Relaxed point defects in Cu2Ga2Te3S (C2)

Each is one defect in a periodic cell, named by the atoms that it adds and removes. Nearby atoms may have rearranged, and its site needn't be the most stable one. Unless it was free, the lattice is the bulk crystal's, which may come from another functional.

One Ga vacancy (Cu16Ga15S8Te24, net moment 0.7 μB), relaxed in r2SCAN+rVV10:
63
Lattice="0 -11.674 0 -10.323 5.837 -5.2133 5.1234 -5.837 -10.4421" pbc="T T T"
Te -5.099 -7.483 -15.562
Te -2.77 -10.186 -14.355
Ga -4.634 -3.199 -13.654
S -6.458 -4.574 -13.076
Ga -1.899 -11.864 -12.587
Ga -1.941 -6.18 -12.442
Te -3.954 -7.678 -11.91
Te 2.508 -10.412 -11.677
Te 2.519 -4.542 -11.672
Te -3.939 -1.608 -11.693
Cu -5.796 -5.979 -11.374
Cu 0.568 -14.599 -11.324
Cu 0.547 -8.799 -11.338
Cu -5.926 -0.001 -11.342
Te -1.342 -10.347 -10.463
Te -1.315 -4.504 -10.479
Te 5.102 -7.396 -10.439
Cu -3.227 -8.708 -9.696
Cu 3.324 -11.752 -9.64
Cu -3.197 -2.943 -9.628
Cu 3.201 -5.834 -9.536
Te -5.128 -4.595 -9.296
Te 1.334 -13.336 -9.225
Te 1.285 -7.5 -9.249
Te -5.154 1.308 -9.248
Ga -0.755 -11.973 -8.466
Ga -7.219 -3.226 -8.453
Ga -0.789 -6.115 -8.448
Ga -7.23 2.679 -8.434
S -2.632 -7.468 -7.878
S -2.609 -1.627 -7.864
S 3.851 -4.53 -7.849
Ga 2.031 -9.055 -7.266
Ga -4.451 -6.109 -7.266
Ga 2.068 -3.313 -7.281
Ga -4.441 -0.271 -7.278
Te -0.069 -10.403 -6.467
Te -0.104 -4.551 -6.466
Te -6.512 -1.643 -6.475
Te -6.545 -7.428 -6.414
Cu -2.009 -8.77 -6.121
Cu -2.029 -2.925 -6.091
Cu -8.516 -0.046 -6.102
Cu -8.451 -5.761 -5.989
Te 2.552 -13.27 -5.274
Te 2.553 -7.43 -5.241
Te -3.91 -4.484 -5.242
Te -3.885 1.338 -5.247
Cu 0.695 -11.693 -4.372
Cu 0.664 -5.85 -4.397
Cu -5.824 -2.99 -4.369
Cu -5.761 2.901 -4.374
Te -1.266 -7.483 -4.028
Te -1.262 -1.632 -4.009
Te -7.689 1.26 -4.015
Ga -3.341 -6.122 -3.231
Ga -3.343 -0.261 -3.197
S 1.263 -10.366 -2.609
S -5.176 -7.441 -2.628
S 1.281 -4.537 -2.642
S -5.164 -1.626 -2.644
Ga -0.537 -3.192 -2.02
Ga -0.515 -8.934 -1.947

One interstitial H atom (Cu12Ga12HS6Te18, charge +1), loosely relaxed in HSE06:
49
Lattice="-3.8806 8.7555 -5.2172 3.8806 8.7555 5.2172 5.1234 0 -10.4421" pbc="T T T"
Te 2.541 7.115 -11.728
Te 2.499 12.965 -11.708
Cu 0.876 9.011 -11.454
H 0.044 7.552 -10.772
Cu 3.246 5.84 -9.606
Cu 3.251 11.666 -9.624
Te 1.289 10.064 -9.192
Ga 5.697 2.704 -8.49
Ga 5.681 8.509 -8.458
Ga 5.678 14.335 -8.489
S 3.841 1.406 -7.927
S 3.858 7.185 -7.869
S 3.859 13.01 -7.867
Ga 1.97 14.236 -7.399
Ga 2.01 2.684 -7.265
Ga 2.025 8.469 -7.266
Te -0.06 7.14 -6.469
Te 6.382 10.053 -6.495
Te -0.078 12.951 -6.493
Cu 4.44 5.839 -6.113
Cu -2.012 8.759 -6.101
Cu 4.424 11.657 -6.108
Te 2.557 4.257 -5.252
Te 2.558 10.066 -5.259
Te 2.359 15.743 -5.166
Cu 0.689 5.849 -4.38
Cu 7.142 8.757 -4.42
Cu 0.695 11.665 -4.402
Te 5.185 7.15 -4.036
Te -1.262 10.065 -4.027
Te 5.175 12.969 -4.03
Ga 3.077 2.662 -3.248
Ga 3.111 8.5 -3.236
Ga 3.125 14.222 -3.097
S 1.267 1.363 -2.621
S 1.281 7.203 -2.635
S 1.249 12.983 -2.616
Ga -0.534 8.533 -2.059
Ga -0.568 2.672 -2.041
Ga -0.566 14.327 -2.027
Te 3.832 10.06 -1.282
Cu 1.877 5.852 -0.892
Cu 1.874 11.66 -0.857
Te 0.001 4.271 -0.046
Te 0.002 10.077 -0.024
Te 0.002 15.922 -0.04
Cu 4.517 8.82 0.844
Te 2.622 7.124 1.214
Te 2.625 12.977 1.207

One interstitial H atom (Cu12Ga12HS6Te18, atomic moments summing to 0.6 μB), relaxed in HSE06:
49
Lattice="-3.8806 8.7555 -5.2172 3.8806 8.7555 5.2172 5.1234 0 -10.4421" pbc="T T T"
Te 2.548 7.173 -11.727
Te 2.503 12.973 -11.699
Cu 0.8 8.986 -11.495
H 0.053 7.609 -11.07
Cu 3.212 5.877 -9.611
Cu 3.253 11.675 -9.604
Te 1.293 10.05 -9.223
Ga 5.721 2.731 -8.504
Ga 5.683 14.358 -8.453
Ga 5.662 8.469 -8.45
S 3.865 1.449 -7.957
S 3.863 13.03 -7.853
S 3.823 7.181 -7.837
Ga 2.026 2.699 -7.281
Ga 1.984 8.469 -7.268
Ga 1.986 14.269 -7.289
Te -0.085 7.12 -6.481
Te 6.373 10.054 -6.499
Te -0.065 12.934 -6.478
Cu 4.447 5.851 -6.086
Cu -2.015 8.766 -6.101
Cu 4.422 11.668 -6.103
Te 2.561 10.058 -5.26
Te 2.574 4.241 -5.246
Te 2.22 15.705 -5.101
Cu 0.711 5.848 -4.4
Cu 7.167 8.774 -4.425
Cu 0.686 11.646 -4.377
Te 5.249 7.131 -4.004
Te -1.261 10.036 -4.006
Te 5.152 12.994 -4.022
Ga 3.183 8.493 -3.258
Ga 3.098 2.648 -3.233
Ga 3.057 14.227 -3.136
S 1.373 7.187 -2.671
S 1.255 1.375 -2.611
S 1.24 12.922 -2.564
Ga -0.476 8.465 -2.065
Ga -0.576 2.686 -2.027
Ga -0.55 14.313 -2.036
Te 3.859 10.064 -1.292
Cu 1.899 5.846 -0.904
Cu 1.875 11.625 -0.805
Te -0.009 4.312 -0.054
Te -0.014 10.048 -0.019
Te 0.012 15.908 -0.04
Cu 4.472 8.849 0.866
Te 2.614 7.114 1.22
Te 2.629 12.992 1.222

One interstitial H atom (Cu12Ga12HS6Te18, charge -1), relaxed in HSE06:
49
Lattice="-3.8806 8.7555 -5.2172 3.8806 8.7555 5.2172 5.1234 0 -10.4421" pbc="T T T"
Te 2.547 7.124 -11.698
Te 2.547 13.012 -11.628
Cu 0.565 8.648 -11.213
Cu 3.262 5.834 -9.619
Cu 3.268 11.66 -9.579
Te 1.299 10.047 -9.19
Ga 5.672 8.483 -8.436
Ga 5.679 14.333 -8.428
Ga 5.291 2.828 -8.296
S 3.838 1.06 -7.832
H 3.839 3.765 -7.834
S 3.843 7.166 -7.834
S 3.843 13.034 -7.832
Ga 2.369 2.81 -7.362
Ga 2.013 8.481 -7.231
Ga 2.006 14.332 -7.238
Te -0.071 7.148 -6.454
Te 6.386 10.048 -6.476
Te -0.054 12.97 -6.45
Cu 4.417 11.661 -6.084
Cu 4.425 5.836 -6.05
Cu -1.976 8.832 -6.007
Te 2.536 4.254 -5.157
Te 2.548 10.069 -5.22
Te 2.519 15.891 -5.193
Cu 7.119 8.647 -4.454
Cu 0.637 11.637 -4.359
Cu 0.666 5.881 -4.335
Te 5.137 7.124 -3.967
Te 5.141 13.009 -4.034
Te -1.423 10.184 -3.909
Ga 3.105 2.657 -3.188
Ga 3.091 14.315 -3.187
Ga 3.14 8.567 -3.141
S 1.281 1.33 -2.612
S 1.28 7.256 -2.613
S 1.281 12.988 -2.613
Ga -0.581 8.568 -2.088
Ga -0.543 2.657 -2.037
Ga -0.528 14.316 -2.036
Te 3.973 10.177 -1.309
Cu 1.899 5.884 -0.893
Cu 1.918 11.64 -0.863
Te 0.031 4.257 -0.072
Te 0.011 10.068 -0.005
Te 0.045 15.892 -0.03
Cu 4.539 8.828 0.787
Te 2.632 7.147 1.231
Te 2.616 12.971 1.226

One interstitial F atom (Cu12FGa12S6Te18, charge +1), loosely relaxed in r2SCAN+rVV10:
49
Lattice="-3.8806 8.7555 -5.2172 3.8806 8.7555 5.2172 5.1234 0 -10.4421" pbc="T T T"
Te 2.541 7.112 -11.711
Te 2.373 12.952 -11.635
Cu 0.603 8.657 -11.202
Te 5.083 10.098 -10.465
Te 4.99 4.123 -10.401
Te 5.119 15.883 -10.438
Cu 3.387 6.101 -9.571
Cu 3.231 11.681 -9.581
Te 1.979 4.063 -9.468
Te 1.304 10.043 -9.203
Ga 5.678 8.473 -8.501
Ga 5.63 14.264 -8.417
Ga 5.682 2.538 -8.349
S 3.918 1.139 -7.779
S 3.799 12.952 -7.796
S 3.864 7.232 -7.735
Ga 2.152 2.561 -7.302
Ga 2.025 8.58 -7.186
Ga 1.938 14.274 -7.215
Te 6.423 9.895 -6.488
Te -0.033 7.135 -6.415
Te -0.177 12.914 -6.447
Cu -2.02 8.717 -6.091
Cu 4.584 11.616 -6.136
Cu 4.339 5.827 -6.018
Te 2.482 4.213 -5.25
Te 2.624 10.192 -5.168
Te 2.57 15.858 -5.209
Cu 0.665 11.688 -4.365
Cu 0.645 5.809 -4.338
Cu 7.151 8.673 -4.349
Te 5.178 7.101 -3.975
Te -1.249 10.033 -4.04
Ga 3.071 2.614 -3.247
Ga 3.121 8.494 -3.191
F 3.836 12.883 -3.157
Ga 2.768 14.43 -3.055
S 1.272 1.236 -2.647
S 1.269 7.149 -2.626
S 1.057 12.988 -2.544
Ga -0.571 2.545 -2.107
Ga -0.542 8.502 -2.056
Ga -0.726 14.342 -1.994
Te 3.833 10.103 -1.275
Cu 1.78 5.798 -0.883
Cu 1.815 11.657 -0.859
Cu 4.558 8.73 0.758
Te 2.598 7.092 1.153
Te 2.595 12.936 1.211

One interstitial F atom (Cu24FGa24S12Te36, charge -1), relaxed in r2SCAN+rVV10:
97
Lattice="-1.319 8.7555 -10.4382 12.8847 -5.837 -0.0078 -7.7613 -5.837 -10.4344" pbc="T T T"
S 2.495 -1.586 -18.266
S -3.922 1.149 -18.26
Ga 0.663 -0.224 -17.723
Ga -5.528 2.789 -17.735
Te -1.362 -1.641 -16.879
Te -7.73 1.388 -16.917
Cu 3.155 -2.913 -16.543
Cu -3.311 -0.075 -16.471
Te 1.271 -4.481 -15.658
Te 1.252 1.344 -15.67
Te -5.221 -1.584 -15.646
Te -5.218 4.3 -15.549
Cu -0.613 -2.931 -14.798
Cu -7.083 0.041 -14.84
Cu 5.785 0.018 -14.774
Cu -0.595 2.908 -14.773
Te -2.575 -4.532 -14.455
Te 3.879 -7.447 -14.45
Te 3.857 -1.623 -14.44
Te -2.574 1.315 -14.45
Ga 1.79 -0.263 -13.653
Ga 1.798 -6.102 -13.641
Ga -4.656 -3.187 -13.635
Ga -4.659 2.646 -13.61
S -0.044 -1.587 -13.066
S 6.401 -4.544 -13.047
S 6.41 1.323 -13.036
S -0.026 4.236 -13.027
Ga 4.577 -9.002 -12.46
Ga -1.847 -6.104 -12.491
Ga 4.587 -3.188 -12.472
Ga -1.877 -0.249 -12.48
Ga 4.586 2.659 -12.459
Ga -1.859 5.571 -12.438
Te 2.505 -4.526 -11.672
Te -3.948 -1.607 -11.678
Te 2.503 1.3 -11.674
Te 8.951 -1.629 -11.647
Cu 0.57 -8.707 -11.26
Cu -5.911 -5.855 -11.314
Cu 6.994 -5.85 -11.29
Cu 0.577 -2.898 -11.332
Cu 7.009 -0.01 -11.294
Cu 0.552 2.897 -11.293
Te -1.299 -4.459 -10.542
Te 5.085 -7.379 -10.44
Te 5.125 -1.575 -10.446
Te -1.326 1.331 -10.439
Te 5.145 4.264 -10.449
Te -1.324 7.177 -10.421
Cu 3.194 -5.834 -9.568
Cu -3.218 -2.923 -9.61
Cu 3.248 -0.003 -9.594
Cu -3.175 2.921 -9.56
Cu 9.694 2.928 -9.586
Cu 3.232 5.768 -9.617
Te -5.226 -4.519 -9.268
Te 1.197 -7.37 -9.176
Te 7.772 -4.552 -9.222
Te 1.318 -1.636 -9.221
Te 7.756 1.292 -9.223
Te 1.279 4.191 -9.219
Ga 5.633 -9.006 -8.433
Ga -0.989 -5.97 -8.35
Ga 5.696 -3.188 -8.431
Ga -0.774 -0.294 -8.424
Ga 5.677 2.652 -8.425
Ga -0.747 5.605 -8.367
F -2.608 -4.812 -7.835
S 3.865 -4.52 -7.84
S -2.595 -1.635 -7.828
S 10.299 -1.598 -7.82
S 3.841 1.313 -7.845
Ga 8.472 -6.131 -7.247
Ga 2.054 -3.175 -7.227
Ga 8.472 -0.259 -7.238
Ga 2.013 2.651 -7.242
Te 6.384 -1.615 -6.454
Te -0.067 1.284 -6.454
Te 6.376 -7.462 -6.442
Te 0.016 -4.511 -6.384
Cu 4.443 -5.837 -6.083
Cu 10.889 -2.928 -6.076
Cu 4.449 0.007 -6.091
Cu -1.978 -2.913 -6.032
Te 9.011 -4.504 -5.229
Te 2.579 -1.551 -5.212
Cu 7.136 -2.932 -4.386
Cu 0.683 0.002 -4.368
Te 5.184 -4.542 -4.001
Te -1.249 -1.612 -3.967
Ga 9.562 -6.086 -3.182
Ga 3.118 -3.171 -3.189
S 7.733 -1.622 -2.635
S 1.269 1.316 -2.62
Te 10.255 -4.505 -1.21
Te 3.826 -1.607 -1.219

One interstitial F atom (Cu12FGa12S6Te18, charge +1), loosely relaxed in HSE06:
49
Lattice="-3.8806 8.7555 -5.2172 3.8806 8.7555 5.2172 5.1234 0 -10.4421" pbc="T T T"
Te 2.558 7.111 -11.747
Te 2.389 12.943 -11.647
Cu 0.605 8.627 -11.167
Te 5.091 10.084 -10.476
Te 4.909 4.024 -10.367
Te 5.118 15.859 -10.437
Cu 3.353 6.191 -9.56
Cu 3.236 11.68 -9.576
Te 2.094 4.029 -9.466
Te 1.297 10.046 -9.18
Ga 5.666 8.484 -8.506
Ga 5.628 14.258 -8.428
Ga 5.687 2.506 -8.317
S 3.926 1.136 -7.752
S 3.786 12.993 -7.785
S 3.852 7.286 -7.711
Ga 2.186 2.555 -7.275
Ga 2.006 8.597 -7.168
Ga 1.91 14.278 -7.204
Te 6.427 9.884 -6.5
Te -0.197 12.912 -6.456
Te -0.026 7.126 -6.435
Cu -2.02 8.698 -6.09
Cu 4.576 11.599 -6.148
Cu 4.344 5.818 -6.021
Te 2.498 4.188 -5.239
Te 2.613 10.172 -5.156
Te 2.544 15.851 -5.212
Cu 0.664 11.694 -4.362
Cu 0.648 5.804 -4.342
Cu 7.149 8.662 -4.342
Te 5.163 7.092 -3.957
Te -1.26 10.037 -4.035
F 3.9 12.937 -3.26
Ga 3.075 2.614 -3.238
Ga 3.123 8.499 -3.194
Ga 2.8 14.43 -3.085
S 1.271 1.262 -2.647
S 1.263 7.194 -2.634
S 1.077 13.031 -2.549
Ga -0.589 2.516 -2.129
Ga -0.544 8.521 -2.066
Ga -0.721 14.345 -1.996
Te 3.858 10.113 -1.307
Cu 1.755 5.811 -0.879
Cu 1.84 11.66 -0.868
Cu 4.53 8.726 0.754
Te 2.564 7.081 1.171
Te 2.589 12.928 1.229

One interstitial F atom (Cu12FGa12S6Te18, charge -1), relaxed in HSE06:
49
Lattice="-3.8806 8.7555 -5.2172 3.8806 8.7555 5.2172 5.1234 0 -10.4421" pbc="T T T"
Te 2.549 7.144 -11.679
Te 2.619 13.083 -11.736
Cu 0.614 8.802 -11.344
Te 5.104 10.099 -10.441
Te 5.108 15.946 -10.347
Cu 3.246 5.836 -9.584
Cu 3.236 11.741 -9.647
Te 1.327 10.066 -9.21
Ga 5.713 2.735 -8.394
Ga 5.666 8.512 -8.439
Ga 5.686 14.333 -8.406
S 3.866 1.422 -7.841
S 3.861 7.19 -7.841
S 3.867 12.998 -7.841
Ga 2.016 2.729 -7.286
Ga 2.052 14.336 -7.277
Ga 2.057 8.512 -7.245
Te 6.406 10.063 -6.473
Te -0.03 12.987 -6.484
Te 0.043 7.171 -6.415
Cu 4.476 5.839 -6.097
Cu -1.97 8.772 -6.038
Cu 4.494 11.731 -6.034
Te 2.632 15.945 -5.332
Te 2.603 4.243 -5.22
Te 2.621 10.093 -5.239
Cu 0.743 5.832 -4.356
Cu 0.709 11.636 -4.426
Cu 7.124 8.8 -4.337
Te 5.186 7.144 -4.006
Te -1.264 10.08 -3.966
Te 5.109 13.075 -3.945
Ga 3.132 2.653 -3.208
Ga 3.138 8.516 -3.212
Ga 2.92 14.471 -3.143
S 1.306 1.341 -2.618
S 1.303 7.215 -2.622
S 1.304 12.869 -2.617
F 1.292 15.64 -2.632
Ga -0.312 14.479 -2.098
Ga -0.522 2.65 -2.031
Ga -0.528 8.519 -2.026
Te 3.872 10.07 -1.268
Cu 1.862 5.832 -0.888
Cu 1.903 11.629 -0.817
Te 0.003 4.244 -0.02
Cu 4.589 8.763 0.812
Te 2.553 7.169 1.171
Te 2.643 12.982 1.242

One interstitial Zn atom (Cu12Ga12S6Te18Zn), relaxed in r2SCAN+rVV10:
49
Lattice="-3.8806 8.7555 -5.2172 3.8806 8.7555 5.2172 5.1234 0 -10.4421" pbc="T T T"
Zn 0.935 9.675 -13.472
Te 2.576 13.037 -11.764
Te 2.471 7.226 -11.727
Cu 0.426 8.66 -11.177
Te 4.964 10.128 -10.431
Cu 3.29 5.885 -9.646
Cu 3.158 11.794 -9.619
Te 1.261 10.123 -9.269
Ga 6.109 2.761 -8.65
Ga 5.668 14.384 -8.462
Ga 5.659 8.549 -8.449
S 3.829 7.209 -7.897
S 3.845 13.06 -7.882
Ga 2.034 8.58 -7.289
Ga 1.994 14.36 -7.278
Ga 1.704 2.621 -7.206
Te -0.021 7.184 -6.49
Te 6.443 10.09 -6.473
Te -0.048 12.986 -6.478
Cu 4.361 5.719 -6.295
Cu 4.586 11.803 -6.17
Cu -1.912 8.869 -6.08
Te 2.501 4.221 -5.31
Te 2.786 10.153 -5.319
Te 2.443 15.862 -5.136
Cu 6.915 8.56 -4.481
Cu 1.037 11.847 -4.45
Cu 0.682 5.852 -4.429
Te 4.99 6.936 -4.134
Te -0.811 10.152 -4.145
Te 5.235 13 -4.012
Ga 3.089 8.516 -3.254
Ga 3.078 2.694 -3.239
Ga 3.147 14.318 -3.181
S 1.265 7.178 -2.688
S 1.283 1.345 -2.644
S 1.291 13.075 -2.57
S 6.636 9.376 -2.312
Ga -0.522 8.576 -2.105
Ga -0.498 2.711 -2.027
Ga -0.52 14.462 -2.035
Te 3.483 10.087 -1.207
Cu 1.933 5.912 -0.956
Cu 1.639 11.756 -0.777
Te 0.084 4.378 -0.09
Te 0.048 16.085 0.015
Cu 4.486 8.848 0.815
Te 2.593 7.185 1.184
Te 2.608 13.011 1.215

One interstitial Zn atom (Cu24Ga24S12Te36Zn, charge +2), relaxed in r2SCAN+rVV10:
97
Lattice="-1.319 8.7555 -10.4382 12.8847 -5.837 -0.0078 -7.7613 -5.837 -10.4344" pbc="T T T"
S 2.515 -1.611 -18.274
S -4.045 1.238 -18.213
Ga -5.827 2.672 -17.653
Ga 0.712 -0.288 -17.63
Te 5.011 -4.551 -16.877
Te -1.403 -1.621 -16.886
Cu 3.09 -2.92 -16.516
Cu -3.356 -0.038 -16.471
Te 1.205 -4.489 -15.683
Te -5.196 4.263 -15.653
Te -5.231 -1.591 -15.644
Te 1.247 1.344 -15.641
Cu -0.637 -2.906 -14.798
Cu -7.079 0.007 -14.801
Cu 5.821 -0.001 -14.812
Cu -0.633 2.916 -14.826
Te 3.879 -7.472 -14.458
Te 3.866 -1.614 -14.459
Te -2.587 -4.522 -14.442
Te -2.572 1.296 -14.441
Ga 1.751 -6.173 -13.745
Ga -4.68 -3.191 -13.622
Ga 1.796 -0.272 -13.615
Ga -4.638 2.654 -13.632
S 6.412 -4.526 -13.059
S 6.4 1.311 -13.06
S -0.061 4.228 -13.067
S -0.059 -1.606 -13.032
Ga 4.533 -9.014 -12.454
Ga -1.886 -6.159 -12.537
Ga 4.663 -3.111 -12.481
Ga 4.578 2.646 -12.468
Ga -1.88 5.573 -12.459
Ga -1.892 -0.257 -12.445
Te 2.543 -4.538 -11.821
Te -3.977 -1.617 -11.658
Te 8.932 -1.619 -11.665
Te 2.478 1.315 -11.662
Cu 0.536 -8.785 -11.311
Cu -5.905 -5.841 -11.29
Cu 6.96 -5.837 -11.29
Cu 0.573 -2.907 -11.29
Cu 7.01 0.012 -11.31
Cu 0.529 2.919 -11.314
Te 5.061 -7.377 -10.424
Te -1.427 -4.545 -10.416
Te 5.144 -1.557 -10.428
Te -1.329 1.35 -10.435
Te 5.102 4.262 -10.438
Te -1.324 7.178 -10.443
Cu 3.153 -5.808 -9.607
Cu -3.254 -2.88 -9.552
Cu 3.287 0.029 -9.614
Cu -3.195 2.922 -9.585
Cu 9.696 2.913 -9.589
Cu 3.211 5.801 -9.577
Zn 1.111 -4.449 -9.403
Te 1.228 -7.495 -9.207
Te 7.762 -4.551 -9.232
Te -5.171 -4.533 -9.218
Te 1.32 -1.576 -9.167
Te 7.749 1.301 -9.235
Te 1.267 4.198 -9.227
Ga 5.647 -9 -8.409
Ga 5.721 -3.177 -8.424
Ga -0.833 -0.238 -8.399
Ga 5.67 2.642 -8.429
Ga -0.792 5.567 -8.424
Ga -0.924 -6.236 -8.349
S 3.859 -4.511 -7.823
S -2.622 -1.602 -7.808
S 10.272 -1.615 -7.834
S 3.832 1.313 -7.832
Ga 8.446 -0.269 -7.272
Ga 2.003 2.657 -7.251
Ga 8.435 -6.092 -7.232
Ga 2.11 -3.108 -7.124
Te -0.067 -4.535 -6.492
Te 6.365 -7.452 -6.435
Te 6.37 -1.611 -6.447
Te -0.064 1.296 -6.437
Cu 4.426 -5.843 -6.077
Cu -2.01 -2.928 -6.072
Cu 10.875 -2.934 -6.09
Cu 4.443 0.012 -6.082
Te 8.994 -4.484 -5.224
Te 2.571 -1.517 -5.132
Cu 7.108 -2.934 -4.384
Cu 0.653 0.021 -4.332
Te 5.171 -4.549 -4.002
Te -1.263 -1.631 -4.001
Ga 9.546 -6.104 -3.214
Ga 3.108 -3.205 -3.155
S 7.712 -1.641 -2.627
S 1.247 1.328 -2.584
Te 10.239 -4.552 -1.222
Te 3.801 -1.614 -1.196

One interstitial Zn atom (Cu24Ga24S12Te36Zn, charge +1, atomic moments summing to 0.7 μB), relaxed in r2SCAN+rVV10:
97
Lattice="-1.319 8.7555 -10.4382 12.8847 -5.837 -0.0078 -7.7613 -5.837 -10.4344" pbc="T T T"
S 2.525 -1.609 -18.271
S -4.017 1.239 -18.228
Ga -5.803 2.646 -17.657
Ga 0.709 -0.285 -17.64
Te 5.017 -4.55 -16.872
Te -1.398 -1.621 -16.873
Cu 3.098 -2.917 -16.513
Cu -3.357 -0.04 -16.48
Te 1.214 -4.487 -15.683
Te 1.24 1.36 -15.655
Te -5.226 -1.593 -15.637
Te -5.226 4.255 -15.649
Cu -0.648 -2.928 -14.802
Cu -7.077 0.002 -14.797
Cu 5.813 0.009 -14.799
Cu -0.644 2.896 -14.758
Te 3.879 -7.476 -14.455
Te 3.865 -1.605 -14.46
Te -2.587 -4.555 -14.444
Te -2.575 1.267 -14.434
Ga 1.753 -6.169 -13.743
Ga -4.671 -3.208 -13.624
Ga 1.79 -0.258 -13.638
Ga -4.632 2.648 -13.637
S 6.419 -4.528 -13.057
S -0.051 -1.602 -13.063
S 6.401 1.319 -13.053
S -0.041 4.236 -13.039
Ga 4.564 -9.031 -12.462
Ga -1.88 -6.146 -12.5
Ga 4.673 -3.1 -12.485
Ga 4.58 2.663 -12.472
Ga -1.871 5.574 -12.46
Ga -1.889 -0.279 -12.445
Te 2.557 -4.537 -11.831
Te 8.925 -1.609 -11.673
Te 2.494 1.314 -11.672
Te -3.966 -1.641 -11.648
Cu 0.539 -8.779 -11.3
Cu -5.898 -5.849 -11.293
Cu 6.992 -5.847 -11.302
Cu 0.6 -2.857 -11.299
Cu 6.994 0.009 -11.303
Cu 0.549 2.914 -11.3
Te -1.344 1.37 -10.464
Te 5.106 -7.404 -10.445
Te -1.38 -4.531 -10.399
Te 5.129 -1.559 -10.418
Te 5.103 4.265 -10.438
Te -1.326 7.181 -10.435
Cu 3.216 -5.837 -9.614
Cu 3.282 0.052 -9.604
Cu -3.201 2.935 -9.592
Cu 9.696 2.92 -9.589
Cu 3.21 5.803 -9.585
Cu -3.229 -2.902 -9.549
Zn 1.185 -4.445 -9.434
Te 1.254 -7.499 -9.202
Te -5.151 -4.552 -9.216
Te 7.773 -4.548 -9.247
Te 1.296 -1.501 -9.201
Te 7.749 1.308 -9.24
Te 1.28 4.193 -9.219
Ga 5.668 -9.013 -8.419
Ga 5.727 -3.193 -8.411
Ga -0.836 -0.209 -8.42
Ga 5.672 2.651 -8.422
Ga -0.786 5.564 -8.418
Ga -0.866 -6.195 -8.283
S 3.928 -4.549 -7.818
S -2.617 -1.592 -7.813
S 10.271 -1.611 -7.836
S 3.841 1.319 -7.819
Ga 1.994 -3.268 -7.27
Ga 8.447 -0.262 -7.271
Ga 8.438 -6.089 -7.246
Ga 2.002 2.647 -7.239
Te 6.384 -7.468 -6.443
Te 6.376 -1.607 -6.444
Te -0.074 1.292 -6.429
Te -0.149 -4.545 -6.349
Cu 4.463 -5.857 -6.058
Cu 10.873 -2.928 -6.092
Cu 4.419 -0.018 -6.081
Cu -2.059 -2.896 -6.048
Te 2.547 -1.604 -5.256
Te 8.997 -4.484 -5.228
Cu 7.119 -2.923 -4.382
Cu 0.695 -0.022 -4.371
Te 5.182 -4.534 -4.005
Te -1.264 -1.615 -3.994
Ga 9.545 -6.094 -3.204
Ga 3.104 -3.18 -3.21
S 7.714 -1.636 -2.618
S 1.261 1.293 -2.611
Te 10.248 -4.536 -1.218
Te 3.804 -1.627 -1.216

One interstitial Zn atom (Cu12Ga12S6Te18Zn, charge +2), loosely relaxed in HSE06:
49
Lattice="-3.8806 8.7555 -5.2172 3.8806 8.7555 5.2172 5.1234 0 -10.4421" pbc="T T T"
Te 2.549 7.14 -11.802
Te 2.473 12.96 -11.679
Cu 0.563 8.771 -11.298
Te 5.077 4.275 -10.415
Cu 3.183 5.87 -9.601
Cu 3.295 11.682 -9.63
Zn 1.119 7.227 -9.39
Te 1.323 10.071 -9.15
Ga 5.645 14.275 -8.513
Ga 5.678 2.663 -8.431
Ga 5.729 8.499 -8.429
S 3.843 1.35 -7.828
S 3.869 7.206 -7.821
S 3.844 12.989 -7.839
Ga 2.005 14.288 -7.321
Ga 2.039 2.653 -7.186
Ga 2.139 8.591 -7.109
Te -0.024 7.137 -6.545
Te 6.405 10.052 -6.461
Te -0.059 12.975 -6.473
Cu 4.431 5.845 -6.075
Cu -1.992 8.728 -6.108
Cu 4.458 11.662 -6.099
Te 2.568 4.26 -5.211
Te 2.478 15.847 -5.186
Te 2.592 10.136 -5.12
Cu 0.697 5.874 -4.4
Cu 7.156 8.764 -4.369
Cu 0.642 11.678 -4.384
Te 5.205 7.144 -4.003
Te -1.285 10.04 -4.017
Te 5.128 12.953 -3.973
Ga 3.059 2.673 -3.196
Ga 3.148 8.465 -3.163
Ga 2.972 14.178 -3.142
S 1.262 1.375 -2.574
S 1.287 7.189 -2.626
S 1.175 12.933 -2.557
Ga -0.578 2.703 -2.013
Ga -0.47 8.578 -2.038
Ga -0.611 14.332 -2.009
Te 3.85 10.05 -1.234
Cu 1.843 5.829 -0.869
Cu 1.896 11.65 -0.821
Te 0.019 10.08 0.018
Te 0.002 15.918 -0.027
Cu 4.527 8.81 0.904
Te 2.634 7.112 1.215
Te 2.638 12.994 1.221

One interstitial Zn atom (Cu12Ga12S6Te18Zn, charge +1, atomic moments summing to 0.6 μB), loosely relaxed in HSE06:
49
Lattice="-3.8806 8.7555 -5.2172 3.8806 8.7555 5.2172 5.1234 0 -10.4421" pbc="T T T"
Te 2.569 7.142 -11.824
Te 2.499 12.956 -11.679
Cu 0.593 8.831 -11.301
Te 5.087 15.905 -10.477
Te 5.134 10.07 -10.398
Cu 3.237 5.823 -9.619
Cu 3.291 11.7 -9.602
Zn 1.193 7.215 -9.444
Te 1.281 10.151 -9.162
Ga 5.649 14.289 -8.514
Ga 5.679 2.671 -8.425
Ga 5.741 8.474 -8.391
S 3.839 1.367 -7.842
S 3.932 7.158 -7.826
S 3.852 13.01 -7.82
Ga 2.008 8.413 -7.259
Ga 2.018 14.314 -7.282
Ga 2.018 2.661 -7.203
Te -0.145 7.13 -6.408
Te 6.401 10.061 -6.447
Te -0.05 13.002 -6.449
Cu 4.454 5.827 -6.059
Cu -2.068 8.776 -6.07
Cu 4.414 11.636 -6.085
Te 2.535 4.292 -5.231
Te 2.551 10.037 -5.247
Te 2.504 15.867 -5.167
Cu 7.134 8.768 -4.362
Cu 0.69 11.646 -4.405
Cu 0.661 5.866 -4.336
Te 5.198 7.14 -3.985
Te -1.279 10.063 -3.999
Te 5.12 12.931 -3.973
Ga 3.06 2.736 -3.201
Ga 3.133 8.492 -3.22
Ga 3.012 14.224 -3.082
S 1.272 1.396 -2.591
S 1.296 7.205 -2.607
S 1.204 12.923 -2.579
Ga -0.57 2.687 -2
Ga -0.466 8.585 -2.031
Ga -0.584 14.31 -2.034
Te 3.839 10.042 -1.256
Cu 1.873 5.864 -0.851
Cu 1.879 11.635 -0.823
Te 0.01 4.261 0.006
Cu 4.564 8.826 0.879
Te 2.667 7.134 1.229
Te 2.623 12.963 1.234
